Relaxed structures from a DFT study of these cases:
- Zr on Ti's site in TiSi2 (Fddd)
- Zr on Si's site in TiSi2 (Fddd)

They can include metastable forms and reference structures, such as a clean host or a free molecule. Learned potentials proposed many of the starting structures, and made any amorphous part.

A periodic cell (Si128Ti63Zr), relaxed in r2SCAN:
192
Lattice="9.5576 8.2293 8.5228 -9.5576 -8.2293 8.5228 9.5576 -8.2293 -8.5228" pbc="T T T"
Si 8.362 -8.953 -6.391
Ti 8.358 -6.186 -6.392
Si 7.168 -9.57 -4.262
Ti 4.777 -8.232 -4.259
Si 7.166 -6.899 -4.257
Si 9.548 -5.46 -4.261
Ti 7.153 -4.127 -4.251
Ti 11.947 -4.114 -4.26
Si 3.587 -13.064 -2.139
Ti 3.594 -10.282 -2.149
Si 5.979 -8.949 -2.13
Si 3.583 -7.507 -2.129
Si 8.363 -7.511 -2.13
Ti 5.972 -6.171 -2.129
Ti 10.75 -6.173 -2.13
Si 3.581 -4.835 -2.128
Si 8.36 -4.834 -2.122
Si 13.141 -4.837 -2.133
Si 5.968 -3.392 -2.124
Si 10.756 -3.395 -2.117
Ti 3.581 -2.057 -2.129
Ti 8.353 -2.053 -2.112
Ti 13.152 -2.061 -2.112
Si 2.428 -11.04 -0.058
Si 0.003 -15.122 0
Si 2.399 -13.689 0
Ti 0 -12.344 -0.001
Si 4.788 -9.575 -0.005
Ti 2.39 -8.23 -0.001
Ti 7.172 -8.23 0.001
Si 4.781 -6.897 0.004
Si 9.557 -6.893 0.001
Si 2.386 -5.451 0
Si 7.167 -5.454 0.003
Si 11.946 -5.451 -0.001
Ti 4.777 -4.118 0.004
Ti 9.556 -4.116 0.005
Ti 14.335 -4.111 -0.003
Si 2.389 -2.777 0.001
Si 7.165 -2.782 0.007
Si 11.945 -2.775 0.007
Si 0 -1.337 0.001
Si 4.779 -1.341 0
Si 9.559 -1.339 0.007
Si 14.34 -1.333 0.007
Ti 2.391 -0.006 -0.002
Ti 7.17 -0.003 -0.003
Ti 11.949 0.001 0.005
Ti 16.728 0.004 0.004
Si 1.195 -13.129 2.131
Si -1.246 -11.65 2.129
Si 3.636 -11.65 2.132
Zr 1.195 -10.287 2.131
Ti 5.99 -10.287 2.131
Si -1.246 -8.923 2.132
Si 3.636 -8.923 2.129
Si 8.367 -8.95 2.132
Si 5.984 -7.503 2.132
Si 1.195 -7.444 2.131
Ti -1.2 -6.158 2.13
Ti 3.589 -6.158 2.131
Ti 8.366 -6.17 2.132
Si 1.195 -4.82 2.131
Si 5.976 -4.832 2.134
Si 10.752 -4.836 2.131
Si -1.196 -3.391 2.13
Si 3.585 -3.391 2.132
Si 8.362 -3.394 2.132
Si 13.143 -3.394 2.129
Ti 1.195 -2.057 2.131
Ti 5.972 -2.057 2.131
Ti 10.752 -2.057 2.131
Ti 15.532 -2.057 2.131
Si 3.585 -0.724 2.13
Si 8.362 -0.721 2.129
Si 13.143 -0.721 2.132
Si 1.195 0.706 2.131
Si 5.976 0.717 2.127
Si 10.752 0.721 2.131
Si 15.528 0.717 2.134
Ti 3.589 2.044 2.13
Ti 8.366 2.056 2.13
Ti 13.139 2.056 2.132
Si -4.784 -11.01 4.265
Si -0.039 -11.04 4.319
Si 4.788 -10.998 4.266
Si -2.399 -9.575 4.266
Si 7.173 -9.564 4.265
Si 2.428 -9.533 4.319
Ti 0 -8.23 4.263
Ti 4.794 -8.217 4.271
Si -2.391 -6.897 4.258
Si 2.399 -6.884 4.262
Si 7.174 -6.889 4.264
Si 0.003 -5.451 4.261
Si 9.559 -5.451 4.262
Si 4.781 -5.445 4.265
Ti -2.387 -4.118 4.258
Ti 2.391 -4.109 4.263
Ti 7.17 -4.111 4.264
Ti 11.949 -4.116 4.256
Si 0 -2.777 4.261
Si 4.779 -2.774 4.261
Si 9.559 -2.775 4.255
Si 14.34 -2.782 4.254
Si 2.389 -1.337 4.261
Si 7.165 -1.333 4.254
Si 11.945 -1.339 4.255
Ti -0.002 -0.006 4.263
Ti 4.777 0.004 4.258
Ti 9.556 0.001 4.256
Si 2.386 1.336 4.261
Si 7.167 1.34 4.258
Si 11.946 1.336 4.262
Si 4.781 2.782 4.258
Si 9.557 2.778 4.261
Si 14.33 2.775 4.264
Ti 7.172 4.116 4.261
Ti 11.945 4.113 4.263
Si 5.979 -8.951 6.399
Si -3.589 -8.949 6.392
Si 1.191 -8.949 6.405
Si -5.974 -7.511 6.391
Si -1.194 -7.507 6.39
Si 3.587 -7.51 6.4
Si 8.366 -7.509 6.394
Ti -3.583 -6.171 6.39
Ti 1.197 -6.171 6.393
Ti 5.975 -6.173 6.394
Ti 10.754 -6.173 6.392
Si -1.192 -4.835 6.39
Si 3.584 -4.833 6.393
Si 8.364 -4.837 6.394
Si -3.579 -3.392 6.385
Si 1.194 -3.394 6.392
Si 5.968 -3.395 6.393
Si 10.749 -3.395 6.379
Ti -1.192 -2.057 6.391
Ti 3.581 -2.058 6.391
Ti 8.353 -2.061 6.373
Si 1.195 -0.72 6.392
Si 5.968 -0.722 6.385
Si 10.756 -0.72 6.379
Si 3.581 0.721 6.39
Si 8.36 0.72 6.384
Ti 5.972 2.057 6.39
Ti 10.75 2.058 6.392
Si 8.363 3.396 6.391
Si 5.979 4.834 6.392
Si 10.753 4.835 6.392
Ti 8.366 6.171 6.394
Si -4.777 -6.899 8.519
Si 0.001 -6.893 8.522
Si 4.78 -6.89 8.526
Si -2.383 -5.455 8.52
Si 2.39 -5.451 8.523
Si 7.166 -5.447 8.526
Ti -4.764 -4.127 8.513
Ti 0.002 -4.116 8.522
Ti 4.775 -4.114 8.523
Si -2.385 -2.78 8.519
Si 2.388 -2.777 8.523
Si 7.159 -2.769 8.518
Si 0.001 -1.338 8.523
Si 4.774 -1.334 8.519
Si 9.519 -1.304 8.465
Ti 2.388 0.002 8.522
Ti 7.153 0.013 8.513
Si 4.773 1.34 8.52
Si 9.548 1.345 8.522
Si 7.166 2.784 8.519
Ti 9.556 4.12 8.521
Si 7.168 5.455 8.523
Si -3.574 -4.841 10.652
Si 1.195 -4.835 10.654
Si 5.963 -4.841 10.655
Si -1.19 -3.394 10.653
Si 3.58 -3.394 10.654
Ti 1.195 -2.057 10.654
Ti 5.957 -2.057 10.654
Si 3.58 -0.72 10.653
Si 1.195 0.721 10.654
Si 5.963 0.727 10.652
Ti 3.581 2.059 10.653
Si 5.971 3.397 10.65
Si 0.001 -2.777 12.784
Si 2.388 -1.338 12.784
Ti 0.002 0.002 12.785
Ti 4.775 -0.001 12.784
Si 2.39 1.336 12.784
Si 4.78 2.775 12.781
Si 1.194 -0.72 14.915

A periodic cell (Si127Ti64Zr), relaxed in r2SCAN:
192
Lattice="9.5576 8.2293 8.5228 -9.5576 -8.2293 8.5228 9.5576 -8.2293 -8.5228" pbc="T T T"
Si 8.346 -8.971 -6.331
Si 4.773 -11.011 -4.257
Si 9.58 -5.521 -4.276
Ti 7.172 -4.127 -4.268
Si 7.14 -9.577 -4.232
Si 7.146 -6.904 -4.239
Ti 11.955 -4.113 -4.25
Ti 9.496 -8.251 -4.13
Si 3.593 -13.061 -2.132
Ti 3.579 -10.29 -2.125
Si 5.955 -8.941 -2.112
Si 3.576 -7.51 -2.127
Si 8.336 -7.485 -2.075
Ti 5.959 -6.164 -2.12
Ti 10.743 -6.155 -2.082
Si 3.578 -4.834 -2.136
Si 8.354 -4.831 -2.129
Si 13.151 -4.825 -2.109
Si 5.978 -3.394 -2.137
Si 10.753 -3.388 -2.129
Ti 13.144 -2.054 -2.127
Si 2.367 -13.751 0.015
Si 2.391 -11.017 0
Si 0 -9.569 0
Si 4.77 -9.575 0.01
Ti 2.386 -8.233 0.001
Ti 7.156 -8.237 0.02
Si 0.003 -6.892 0.001
Si 4.772 -6.903 0.002
Si 9.556 -6.895 0.024
Si 2.391 -5.459 -0.002
Si 7.17 -5.456 0.002
Si 11.955 -5.447 0.016
Ti 0.007 -4.096 0.01
Ti 4.787 -4.129 -0.012
Ti 9.559 -4.119 0
Si 2.412 -2.809 -0.027
Si 7.174 -2.781 -0.004
Si 11.952 -2.774 0.002
Si 0.051 -1.276 0.035
Si 4.807 -1.348 -0.029
Si 9.563 -1.34 -0.003
Si 14.338 -1.332 0.006
Ti 11.949 0.001 0
Ti 16.726 -0.003 0.004
Ti -1.27 -14.368 2.111
Si 1.195 -12.994 2.131
Si -1.202 -11.615 2.125
Si 3.591 -11.615 2.136
Ti 1.195 -10.3 2.131
Ti 5.975 -10.285 2.139
Si -1.192 -8.947 2.127
Si 3.581 -8.947 2.134
Si 8.36 -8.949 2.136
Si 1.195 -7.522 2.131
Si 5.966 -7.509 2.136
Ti -1.191 -6.177 2.134
Ti 3.581 -6.177 2.127
Ti 8.358 -6.172 2.133
Si 1.195 -4.875 2.131
Si 5.973 -4.837 2.123
Si 10.752 -4.829 2.131
Si -1.214 -3.394 2.142
Si 3.603 -3.394 2.119
Si 8.365 -3.395 2.126
Si 13.139 -3.395 2.135
Ti 1.195 -2.185 2.131
Ti 5.967 -2.052 2.124
Ti 10.752 -2.058 2.131
Ti 15.537 -2.052 2.137
Si 3.601 -0.741 2.07
Si 8.369 -0.723 2.127
Si 13.136 -0.723 2.134
Zr 1.195 0.67 2.131
Si 5.983 0.716 2.121
Si 10.752 0.72 2.131
Si 15.521 0.716 2.14
Ti 8.368 2.058 2.132
Ti 13.137 2.058 2.13
Ti 9.552 -8.223 4.244
Si 7.154 -6.882 4.247
Si 9.55 -5.447 4.246
Si 2.338 -1.276 4.227
Si -0.001 -11.017 4.261
Si 4.784 -11.002 4.268
Si -2.381 -9.575 4.252
Si 2.39 -9.569 4.262
Si 7.172 -9.564 4.271
Ti 0.003 -8.233 4.26
Ti 4.776 -8.228 4.265
Si -2.383 -6.903 4.259
Si 2.387 -6.892 4.26
Si -0.002 -5.459 4.264
Si 4.772 -5.445 4.252
Ti -2.397 -4.129 4.274
Ti 2.382 -4.096 4.251
Ti 7.161 -4.107 4.251
Ti 11.945 -4.119 4.262
Si -0.022 -2.809 4.288
Si 4.78 -2.784 4.255
Si 9.553 -2.774 4.26
Si 7.167 -1.332 4.255
Si 11.942 -1.34 4.264
Ti 4.779 -0.003 4.257
Ti 9.556 0.001 4.262
Ti 14.322 -0.004 4.269
Si 7.17 1.341 4.265
Si 11.944 1.337 4.262
Si 4.797 2.785 4.298
Si 9.557 2.782 4.263
Si 14.331 2.777 4.258
Ti 7.176 4.12 4.273
Si 2.466 1.395 4.388
Si -5.947 -7.485 6.336
Ti 10.761 -6.155 6.343
Ti -5.969 -10.28 6.374
Ti -1.189 -10.29 6.387
Si 1.196 -8.951 6.392
Si -3.566 -8.941 6.374
Si 5.971 -8.947 6.398
Si -1.186 -7.51 6.388
Si 3.58 -7.504 6.393
Si 8.343 -7.518 6.362
Ti -3.569 -6.164 6.381
Ti 1.196 -6.173 6.393
Ti 5.964 -6.168 6.377
Si -1.189 -4.834 6.398
Si 3.574 -4.831 6.382
Si 8.354 -4.825 6.37
Si -3.589 -3.394 6.398
Si 1.195 -3.39 6.396
Si 5.967 -3.389 6.381
Si 10.751 -3.388 6.39
Ti -1.199 -2.051 6.411
Ti 8.36 -2.054 6.388
Ti 3.575 -2.043 6.372
Si 1.208 -0.715 6.436
Si 5.976 -0.718 6.387
Si 10.751 -0.722 6.393
Si 3.604 0.712 6.422
Si 8.367 0.725 6.391
Ti 5.983 2.062 6.407
Ti 10.751 2.057 6.391
Si 8.373 3.398 6.402
Si 5.98 4.84 6.403
Si 10.752 4.839 6.388
Ti 8.372 6.186 6.412
Ti -7.106 -8.251 8.391
Si 9.481 -6.835 8.396
Ti -2.375 -8.233 8.515
Si -4.757 -6.904 8.5
Si 0.003 -6.892 8.522
Si 4.777 -6.889 8.52
Si -2.384 -5.452 8.526
Si 2.39 -5.447 8.521
Si 7.15 -5.444 8.487
Ti -4.783 -4.127 8.529
Ti 0.002 -4.112 8.527
Ti 4.771 -4.11 8.512
Ti 9.55 -4.113 8.511
Si -2.392 -2.785 8.535
Si 2.39 -2.771 8.519
Si 7.163 -2.773 8.516
Si -0.004 -1.336 8.539
Si 4.775 -1.335 8.513
Ti 2.395 0.006 8.541
Ti 7.171 0.001 8.519
Si 4.793 1.348 8.537
Si 7.175 2.784 8.532
Ti 4.786 4.122 8.534
Si 7.167 5.445 8.529
Si 5.964 -4.84 10.642
Si 3.581 -3.394 10.646
Ti 5.972 -2.056 10.645
Si 3.587 -0.72 10.648
Si 5.981 0.72 10.648
Ti -5.898 -6.139 10.673
Si -3.574 -4.84 10.665
Si 1.195 -4.838 10.654
Si -1.191 -3.394 10.661
Ti 1.195 -2.06 10.654
Si 1.195 0.715 10.654
Ti 3.589 2.058 10.652
Si 5.974 3.392 10.661
Ti 2.388 -4.112 12.78
Si -0.001 -2.771 12.788
Si 4.782 -2.785 12.772
Si 2.394 -1.336 12.769
Ti 4.791 -0.008 12.765
Si 2.391 1.334 12.76
Si 4.777 2.773 12.782
Si 1.182 -0.715 14.871
